Relaxed surfaces of LiGa3As2Se2 (P-4m2)

Miller indices refer to the conventional cell with roughly a = 4.0 Å, c = 11.4 Å. A slab's termination, or an adsorbate's site, needn't be the most stable one. Unless it was free, the lattice is the bulk crystal's, which may come from another functional.

A (114) slab (12 As, 18 Ga, 6 Li and 12 Se atoms), relaxed in r2SCAN+rVV10:
48
Lattice="5.6019 0 0 0 16.1007 0 0 0 24.2332" pbc="T T F"
As 1.437 2.276 6.825
Se 1.078 6.164 6.81
As 1.56 14.444 6.837
Se 1.596 10.512 7.062
Li 0.167 8.394 7.248
Ga 0.313 0.293 7.538
Ga 0.183 4.202 7.548
Ga 0.417 12.508 7.6
Li 2.614 6.39 8.789
Ga 2.634 2.263 8.97
Ga 2.737 14.42 9.02
As 4.114 0.313 9.133
Se 3.978 4.282 9.113
Se 4.172 8.417 9.146
Ga 2.831 10.408 9.146
As 4.185 12.439 9.159
Se 1.304 2.319 11.039
Ga 5.517 0.338 11.145
Li 5.502 4.411 11.14
Se 1.368 6.481 11.07
As 1.364 10.47 11.097
As 1.379 14.472 11.085
Ga 5.572 8.458 11.152
Ga 5.586 12.487 11.169
Li 2.701 2.452 13.093
Ga 2.716 6.526 13.088
As 4.18 8.493 13.149
Ga 2.785 10.477 13.064
As 4.164 12.495 13.136
Ga 2.771 14.506 13.081
Se 4.169 0.382 13.164
Se 4.105 4.545 13.194
Se 1.177 2.581 15.121
As 1.313 6.551 15.1
As 1.384 10.526 15.075
Ga 0.03 12.556 15.087
Se 1.371 14.547 15.087
Ga 5.538 8.545 15.213
Ga 5.435 4.601 15.263
Li 5.415 0.474 15.445
Ga 3.218 10.456 16.633
Ga 2.984 2.661 16.685
Ga 3.114 6.57 16.695
Li 2.968 14.571 16.985
Se 4.396 12.453 17.171
Se 3.879 0.699 17.423
As 4.238 4.588 17.409
As 4.361 8.52 17.397

A (100) slab (6 As, 9 Ga, 3 Li and 6 Se atoms), relaxed in r2SCAN+rVV10 with the first 8 atoms held:
24
Lattice="3.9611 0 0 0 11.5632 0 0 0 23.9628" pbc="T T F"
Li 0 0 10.991
As 1.981 4.364 10.991
Ga 0 5.782 10.991
Se 1.981 10.035 10.991
Se 0 1.528 12.972
Ga 1.981 2.952 12.972
As 0 7.2 12.972
Ga 1.981 8.611 12.972
As 1.981 4.254 6.773
Se 1.981 9.867 6.97
Li 0 11.25 7.27
Ga 0 5.439 7.47
Ga 1.981 3.005 8.882
Ga 1.981 8.664 8.923
Se 0 1.571 8.983
As 0 7.239 9.065
As 1.981 4.432 14.947
Li 0 0.035 15.036
Ga 0 5.889 15.039
Se 1.981 10.078 14.953
Ga 1.981 8.244 16.459
Ga 1.981 2.706 16.57
As 0 7.085 17.2
Se 0 1.559 17.286

A (201) slab (12 As, 18 Ga, 6 Li and 12 Se atoms), relaxed in r2SCAN+rVV10 with the first 18 atoms held:
48
Lattice="3.9611 0 0 0 23.4633 0 0 0 25.5148" pbc="T T F"
Li 0 10.729 10.676
Se 0 0.503 10.934
Ga 1.981 1.907 11.175
As 1.981 15.029 11.413
Ga 0 16.427 11.652
As 0 6.093 11.892
Ga 1.981 7.484 12.13
Se 1.981 20.62 12.37
Li 0 22.126 12.628
Se 0 11.9 12.886
Ga 1.981 13.304 13.127
As 1.981 2.963 13.365
Ga 0 4.361 13.604
As 0 17.491 13.844
Ga 1.981 18.882 14.082
Se 1.981 8.554 14.323
Li 0 10.06 14.581
Se 0 23.298 14.839
Se 0 1.212 6.728
As 1.981 15.586 7.274
Ga 1.981 2.187 7.63
As 0 6.703 7.715
Ga 0 16.629 8.148
Se 1.981 21.197 8.411
Ga 1.981 7.714 8.646
Li 0 22.574 8.731
Se 0 12.532 8.905
Ga 1.981 13.942 9.107
As 1.981 3.686 9.48
Ga 0 5.135 9.617
As 0 18.193 9.988
Ga 1.981 19.624 10.094
Se 1.981 9.237 10.471
Ga 1.981 1.275 15.17
As 1.981 14.437 15.318
Ga 0 15.852 15.654
As 0 5.461 15.76
Ga 1.981 6.84 16.114
Se 1.981 19.951 16.323
Li 0 21.417 16.404
Ga 1.981 12.499 16.662
Ga 0 3.41 17.009
Se 0 11.249 17.132
As 1.981 2.109 17.482
Ga 1.981 17.88 17.482
As 0 16.615 18.006
Se 1.981 7.66 18.277
Li 0 8.917 18.288

A (312) slab (18 As, 27 Ga, 9 Li and 18 Se atoms), relaxed in r2SCAN+rVV10 with the first 28 atoms held:
72
Lattice="12.5262 0 0 5.0105 11.8315 0 0 0 24.7907" pbc="T T F"
Se 13.153 3.218 10.392
As 9.395 9.026 10.415
Ga 5.01 4.742 10.703
Ga 13.779 10.538 10.729
Se 6.889 0.23 11.039
As 3.132 6.254 11.016
Li 11.274 1.857 11.328
Ga 7.516 7.772 11.328
Se 9.395 3.483 11.616
As 5.637 9.291 11.64
Ga 13.779 5.007 11.927
Ga 10.021 10.803 11.953
As 11.9 6.519 12.24
Se 3.132 0.496 12.263
Li 7.516 2.122 12.552
Ga 3.758 8.038 12.552
Se 5.637 3.748 12.841
As 14.405 9.556 12.864
Ga 10.021 5.272 13.151
Ga 6.263 11.068 13.177
Se 11.9 0.761 13.488
As 8.142 6.784 13.464
Li 3.758 2.387 13.776
Ga 12.526 8.303 13.776
Se 1.879 4.013 14.065
As 10.647 9.821 14.088
Ga 6.263 5.538 14.375
Ga 15.031 11.333 14.401
As 14.283 5.575 7.079
Se 10.412 11.321 7.142
Ga 12.856 10.694 7.304
Li 9.751 0.859 7.666
As 4.257 8.616 7.678
Se 8.277 2.755 7.844
Ga 3.873 4.742 7.78
Ga 5.447 6.613 8.108
As 10.56 5.88 8.316
Se 6.724 11.499 8.393
Ga 12.64 4.755 8.586
Ga 8.827 10.471 8.579
Li 6.377 1.44 8.713
Ga 14.958 7.342 8.761
As 13.07 8.839 9.133
Se 4.374 2.912 9.253
Ga 8.943 4.397 9.353
Ga 4.962 10.132 9.414
As 6.988 5.939 9.826
Se 15.68 11.764 9.819
Li 2.421 1.527 9.994
Ga 11.275 7.467 10.009
As 4.362 7.037 14.747
Se 8.145 0.995 14.897
Li 12.475 2.767 14.998
Ga 8.853 8.534 15.096
Se 10.559 4.385 15.414
As 6.865 10.12 15.409
Ga 2.527 5.639 15.61
Ga 11.37 11.382 15.746
As 13.264 7.221 15.917
Ga 4.652 9.12 15.932
Se 4.652 1.307 16.001
Li 8.398 3.261 16.061
Ga 2.51 0.456 16.321
Ga 11.046 6.492 16.409
Se 6.756 4.945 16.613
As 15.58 10.65 16.793
Ga 13.562 9.327 16.987
Li 4.966 3.46 17.19
Se 1.185 2.229 17.254
As 9.733 8.192 17.43
Se 2.582 4.151 17.636
As 11.421 10.042 17.832

A (311) slab (18 As, 27 Ga, 9 Li and 18 Se atoms), relaxed in r2SCAN+rVV10 with the first 28 atoms held:
72
Lattice="12.2229 0 0 3.8511 11.9195 0 0 0 25.1153" pbc="T T F"
Ga 11.356 8.179 10.448
As 4.77 1.75 10.613
Li 12.223 1.316 10.766
As 9.379 6.843 10.919
Ga 4.719 6.374 11.084
Se 10.135 0.016 11.224
Ga 9.321 11.469 11.389
Se 2.729 5.042 11.553
Ga 10.072 4.644 11.693
As 7.337 10.135 11.859
Li 14.79 9.702 12.011
As 8.095 3.308 12.164
Ga 3.435 2.839 12.329
Se 12.703 8.401 12.469
Ga 8.037 7.934 12.634
Se 1.446 1.507 12.799
Ga 8.788 1.11 12.939
As 6.054 6.601 13.104
Li 13.507 6.167 13.257
As 10.662 11.693 13.409
Ga 6.002 11.225 13.575
Se 11.419 4.867 13.715
Ga 6.753 4.4 13.879
Se 4.013 9.893 14.044
Ga 11.356 9.495 14.184
As 4.77 3.066 14.349
Li 12.223 2.633 14.502
As 9.379 8.159 14.655
Li 15.935 11.914 7.119
Se 13.882 10.744 7.346
As 10.061 5.946 7.375
Se 2.597 3.581 7.568
Ga 3.98 5.793 7.686
As 7.13 8.734 7.826
As 8.049 2.179 8.135
Li 14.576 8.491 8.115
Se 12.09 6.954 8.44
Ga 9.807 3.788 8.457
Ga 9.085 9.732 8.475
Ga 3.111 1.8 8.92
Ga 8.091 6.64 8.868
Se 1.463 0.088 8.964
Ga 9.061 0.142 9.025
As 6.031 5.297 9.244
Li 13.48 4.928 9.398
As 10.877 10.522 9.716
Ga 6.043 9.768 9.815
Ga 6.815 3.121 10.052
Se 11.528 3.552 10.105
Se 3.956 8.535 10.187
Se 10.054 1.218 15.01
Ga 4.848 7.72 14.977
Ga 5.48 0.909 15.202
Ga 10.167 6.01 15.411
Se 2.852 6.331 15.426
As 7.361 11.425 15.649
As 8.217 4.671 15.834
Li 14.89 10.924 16.071
Ga 8.313 2.317 16.233
Ga 3.554 4.074 16.194
Se 12.369 9.794 16.342
Ga 7.963 9.144 16.503
Se 1.446 3.004 16.679
Li 13.287 7.434 16.802
Ga 1.74 0.66 16.928
Ga 6.438 5.573 17.162
As 5.93 7.945 17.185
Ga 10.308 8.712 17.337
As 6.405 1.559 17.438
Se 11.121 6.395 17.575
As 5.191 3.703 18.043
Se 4.057 11.407 18.042

A (101) slab (6 As, 9 Ga, 3 Li and 6 Se atoms), relaxed in r2SCAN+rVV10 with the first 10 atoms held:
24
Lattice="3.9611 0 0 0 12.2229 0 0 0 24.8049" pbc="T T F"
Ga 1.981 7.504 10.28
As 1.981 2.844 10.777
Ga 0 4.186 11.237
Se 0 11.743 11.732
Ga 1.981 0.867 12.194
Se 1.981 8.21 12.615
Li 0 9.655 13.111
As 0 4.886 13.57
Ga 1.981 6.221 14.028
As 1.981 1.561 14.525
As 1.981 4.09 6.764
Ga 0 4.962 7.785
Se 0 0.825 7.887
Ga 1.981 2.152 8.303
Se 1.981 9.368 8.929
Li 0 10.88 9.242
As 0 6.166 9.887
Ga 0 2.927 15.064
Ga 1.981 11.692 15.592
Se 0 10.399 15.879
Se 1.981 6.793 16.469
Li 0 8.09 16.771
Ga 1.981 4.543 17.255
As 0 3.226 17.539

A (313) slab (18 As, 27 Ga, 9 Li and 18 Se atoms), relaxed in r2SCAN+rVV10 with the first 27 atoms held:
72
Lattice="12.2229 0 0 -1.2837 12.4603 0 0 0 24.6261" pbc="T T F"
Li 8.372 10.937 10.325
Se 6.926 8.899 10.448
Ga 6.221 0.641 10.604
As 3.602 11.075 10.763
Ga 2.902 2.817 10.921
As 1.561 0.79 11.078
Ga -0.416 4.994 11.238
Se 10.459 2.966 11.393
Li 8.372 7.159 11.516
Se 6.926 5.121 11.64
Ga 4.937 9.323 11.795
As 3.602 7.297 11.955
Ga 1.618 11.5 12.112
As 0.277 9.473 12.269
Ga 11.807 1.216 12.429
Se 9.176 11.649 12.584
Li 8.372 3.381 12.708
Se 6.926 1.343 12.831
Ga 4.937 5.546 12.986
As 3.602 3.519 13.146
Ga 1.618 7.722 13.303
As 0.277 5.695 13.461
Ga 10.523 9.899 13.62
Se 9.176 7.871 13.776
Li 7.088 12.064 13.899
Se 5.642 10.026 14.022
Ga 4.937 1.768 14.178
As 4.793 9.769 6.953
As 1.509 11.903 7.228
Se 11.75 1.63 7.678
Ga 3.466 1.577 7.946
Se 8.109 4.096 7.932
Ga 1.432 2.955 8.082
As 4.732 5.991 8.119
Li 9.566 5.967 8.09
Ga 6.001 11.226 8.186
As 1.509 8.223 8.44
Ga 5.609 8.115 8.535
Ga 2.765 10.291 8.544
Ga -0.402 12.322 8.757
Li 9.805 2.623 8.938
Se 10.424 10.372 8.929
Ga 6.289 4.581 9.322
Se 8.333 0.392 9.357
As 4.975 2.447 9.595
Ga 2.909 6.664 9.648
As 1.546 4.597 9.861
Ga -0.283 8.765 9.958
Se 10.498 6.758 10.194
As 2.434 12.142 14.324
Ga 1.677 4.089 14.596
As 0.332 1.966 14.695
Ga 10.644 6.205 14.917
Se 9.145 4.158 15.151
Se 5.519 6.233 15.289
Ga 0.296 12.445 15.269
Li 7.043 8.395 15.43
As 2.384 8.585 15.469
Ga 10.344 2.177 15.583
Ga 3.857 10.544 15.576
As -1.012 10.562 15.959
Li 6.756 4.224 16.136
Ga 3.281 6.473 16.096
Se 9.051 0.382 16.42
Se 5.265 2.385 16.412
Ga 0.231 8.505 16.455
Ga 8.943 10.762 16.827
As 1.649 4.937 16.946
As -0.478 6.349 17.167
Li 6.447 0.501 17.367
Se 8.217 8.851 17.654
Se 4.522 10.686 17.725

A (310) slab (18 As, 27 Ga, 9 Li and 18 Se atoms), relaxed in r2SCAN+rVV10 with the first 28 atoms held:
72
Lattice="11.5632 0 0 0 12.5262 0 0 0 25.3336" pbc="T T F"
Se 1.528 1.879 10.788
As 7.2 1.879 10.788
As 4.364 8.142 10.788
Se 10.035 8.142 10.788
Ga 2.952 0 11.414
Ga 8.611 0 11.414
Li 0 6.263 11.414
Ga 5.782 6.263 11.414
As 4.364 4.384 12.04
Se 10.035 4.384 12.04
Se 1.528 10.647 12.04
As 7.2 10.647 12.04
Li 0 2.505 12.667
Ga 5.782 2.505 12.667
Ga 2.952 8.768 12.667
Ga 8.611 8.768 12.667
As 4.364 0.626 13.293
Se 10.035 0.626 13.293
Se 1.528 6.889 13.293
As 7.2 6.889 13.293
Ga 2.952 5.01 13.919
Ga 8.611 5.01 13.919
Li 0 11.274 13.919
Ga 5.782 11.274 13.919
Se 1.528 3.132 14.546
As 7.2 3.132 14.546
As 4.364 9.395 14.546
Se 10.035 9.395 14.546
Se 1.091 0.534 7.054
Ga 9.605 0.54 7.121
As 4.998 7.426 7.13
Li 1.145 3.14 7.873
As 4.21 3.225 7.978
As 6.761 9.052 7.956
Se 1.512 9.241 8.045
Ga 5.503 5.289 8.104
Ga 2.361 11.438 8.061
Se 10.103 3.036 8.256
Ga 3.126 7.541 8.788
Li 11.407 1.057 9.228
Ga 5.42 1.555 9.182
Se 1.604 5.62 9.274
Ga 8.18 7.696 9.327
Se 9.791 11.765 9.52
As 4.343 11.899 9.453
As 7.328 5.483 9.619
Li 11.544 10.038 10.013
Ga 8.804 3.607 10.126
Ga 3.012 3.808 10.109
Ga 5.825 9.954 10.088
Ga 8.571 1.248 15.162
Ga 3.038 1.341 15.225
Ga 5.788 7.416 15.244
Li 0.14 7.631 15.311
Se 10.159 5.641 15.685
As 7.349 11.685 15.741
As 4.28 5.611 15.915
Ga 2.613 10.018 15.986
Se 1.475 12.074 15.968
Li 11.166 3.428 16.256
Ga 5.812 3.756 16.448
Ga 8.754 9.625 16.683
Ga 5.805 0.494 16.83
Ga 8.25 5.928 17.131
As 4.18 2.033 17.317
As 7.022 7.986 17.28
Se 1.675 8.42 17.34
Se 9.26 2.12 17.379
Li 0.422 10.533 17.997
As 7.657 3.834 18.161
Ga 3.89 6.932 18.242
Se 9.683 10.716 18.439

A (312) slab (18 As, 27 Ga, 9 Li and 18 Se atoms), relaxed in r2SCAN+rVV10 with the first 28 atoms held:
72
Lattice="12.5262 0 0 5.0105 11.8315 0 0 0 24.7895" pbc="T T F"
As 5.637 5.193 10.391
Se 14.405 11.001 10.414
Li 1.253 0.796 10.703
Ga 10.021 6.711 10.703
Se 11.9 2.422 10.991
As 8.142 8.23 11.014
Ga 3.758 3.946 11.302
Ga 12.526 9.742 11.328
As 14.405 5.458 11.615
Se 10.647 11.266 11.638
Li 10.021 1.061 11.927
Ga 6.263 6.977 11.927
Se 8.142 2.687 12.215
As 4.384 8.495 12.239
Ga 12.526 4.212 12.526
Ga 8.768 10.007 12.552
As 10.647 5.723 12.839
Se 6.889 11.531 12.863
Li 6.263 1.326 13.151
Ga 15.031 7.242 13.151
Se 4.384 2.952 13.44
As 13.153 8.761 13.463
Ga 8.768 4.477 13.75
Ga 5.01 10.272 13.776
As 6.889 5.989 14.063
Se 15.658 11.797 14.087
Li 2.505 1.591 14.375
Ga 11.274 7.507 14.375
As 6.678 7.572 7.049
Se 10.805 1.73 7.129
Li 17.304 11.704 7.193
As 13.025 4.91 7.688
Ga 11.69 9.832 7.711
Se 9.215 10.436 7.69
Ga 8.191 6.052 7.843
Li 8.889 0.619 8.307
As 15.495 7.828 8.291
Se 6.848 2.002 8.399
Ga 5.005 6.64 8.565
Ga 11.381 3.312 8.715
Ga 1.903 3.447 8.666
Ga 7.552 9.205 8.837
Se 5.605 10.655 9.212
Li 5.207 0.357 9.25
As 9.44 4.775 9.308
Ga 13.766 6.565 9.481
As 11.817 8.023 9.691
Se 3.265 2.052 9.825
Ga 7.42 3.496 10.058
Ga 16.196 9.372 10.058
Se 13.049 3.162 14.681
As 9.34 8.981 14.741
Ga 5.021 4.785 14.986
Ga 13.884 10.459 15.106
Se 6.984 0.227 15.388
As 3.041 6.239 15.353
Ga 13.36 5.262 15.742
Ga 7.377 7.724 15.679
Se 9.383 3.277 15.78
Ga 9.826 11.133 15.754
Li 11.258 1.478 15.959
As 5.696 9.42 16.006
Ga 3.573 8.4 16.398
Se 3.328 0.744 16.656
Li 7.211 2.376 16.718
As 11.737 6.706 16.716
Ga 9.665 5.423 16.775
Se 5.924 4.498 17.266
As 14.505 9.865 17.421
As 7.593 6.261 17.708
Se 15.966 11.697 17.958
Ga 6.088 11.032 18.147

A (211) slab (12 As, 18 Ga, 6 Li and 12 Se atoms), relaxed in r2SCAN+rVV10 with the first 18 atoms held:
48
Lattice="8.8574 0 0 -3.5429 11.6982 0 0 0 24.3692" pbc="T T F"
Se 4.429 11.261 10.335
Ga 6.2 4.125 10.532
Se 1.771 2.718 10.748
Ga 0 7.056 10.979
As 4.429 5.654 11.194
Ga 2.657 9.987 11.426
As -1.771 8.592 11.64
Li 0 1.341 11.855
Se 0.886 11.529 12.086
Ga 2.657 4.394 12.283
Se 7.086 2.986 12.499
Ga 5.314 7.324 12.73
As 0.886 5.923 12.945
Ga -0.886 10.255 13.177
As 3.543 8.86 13.391
Li 5.314 1.61 13.606
Se 0.886 0.099 13.837
Ga -0.886 4.662 14.034
Se 1.225 2.173 7.263
As 2.628 5.389 7.492
Ga 3.435 3.21 7.892
As 5.144 8.255 7.883
Ga -1.608 7.214 8.023
Li 7.94 1.139 8.346
Ga 0.142 8.892 8.359
Se -0.951 10.96 8.484
Ga 1.013 4.069 8.761
Se 5.41 2.326 8.93
Ga 3.709 6.763 9.139
As -0.928 5.346 9.4
Ga -2.726 9.682 9.61
As 1.875 8.28 9.882
Li 3.544 0.948 10.078
Se 3.474 3.375 14.356
Ga 1.829 7.582 14.554
As 6.248 6.186 14.66
Ga 4.496 10.402 14.979
As -0.025 9.142 15.221
Ga 4.112 5.413 15.398
Se 6.315 0.322 15.62
Li 1.608 1.99 15.646
Ga -2.145 8.164 15.909
Se -0.129 3.798 16.074
Ga 0.618 11.22 16.325
As 3.02 7.077 16.712
Li 6.987 2.342 16.865
As 4.75 8.936 17.011
Se 2.969 0.934 17.548

A (310) slab (18 As, 27 Ga, 9 Li and 18 Se atoms), relaxed in r2SCAN+rVV10 with the first 32 atoms held:
72
Lattice="11.5632 0 0 0 12.5262 0 0 0 25.9599" pbc="T T F"
Li 0 1.253 10.788
Ga 5.782 1.253 10.788
Ga 2.952 7.516 10.788
Ga 8.611 7.516 10.788
Se 1.528 5.637 11.414
As 7.2 5.637 11.414
As 4.364 11.9 11.414
Se 10.035 11.9 11.414
Ga 2.952 3.758 12.04
Ga 8.611 3.758 12.04
Li 0 10.021 12.04
Ga 5.782 10.021 12.04
Se 1.528 1.879 12.667
As 7.2 1.879 12.667
As 4.364 8.142 12.667
Se 10.035 8.142 12.667
Ga 2.952 0 13.293
Ga 8.611 0 13.293
Li 0 6.263 13.293
Ga 5.782 6.263 13.293
As 4.364 4.384 13.919
Se 10.035 4.384 13.919
Se 1.528 10.647 13.919
As 7.2 10.647 13.919
Li 0 2.505 14.546
Ga 5.782 2.505 14.546
Ga 2.952 8.768 14.546
Ga 8.611 8.768 14.546
As 4.364 0.626 15.172
Se 10.035 0.626 15.172
Se 1.528 6.889 15.172
As 7.2 6.889 15.172
Li 0.272 11.894 7.28
As 4.212 10.543 7.42
Se 9.815 10.662 7.463
As 7.696 5.12 7.693
Ga 5.285 0.105 7.756
Li 11.022 8.769 8.401
Ga 3.632 1.76 8.482
Ga 8.243 3.005 8.704
Se 9.487 6.551 8.664
As 4.142 6.864 8.691
Ga 5.43 8.874 8.664
As 7.319 0.747 8.846
Se 1.572 0.607 8.911
Ga 5.834 5.31 9.463
Ga 2.963 11.127 9.502
Ga 8.756 11.317 9.45
Li 11.275 5.196 9.792
Se 1.422 9.302 10.044
As 4.456 3.283 10.126
As 7.247 9.468 10.128
Se 10.08 3.098 10.18
Ga 8.628 4.862 15.923
Ga 2.982 5.065 15.917
Li 11.531 11.208 15.87
Ga 6.015 11.443 15.907
Se 10.097 9.222 16.339
As 4.52 9.549 16.286
As 6.918 3.243 16.559
Ga 2.649 1.157 16.749
Ga 8.121 1.189 16.67
Se 1.503 3.202 16.748
Ga 5.409 7.372 16.687
Li 11.434 7.18 17.143
Se 10.192 5.124 17.569
Ga 2.736 9.821 17.796
As 7.171 11.946 17.944
Se 1.547 11.883 17.971
As 3.955 6.062 18.061
Ga 9.428 10.697 18.33
Se 2.25 7.723 18.766
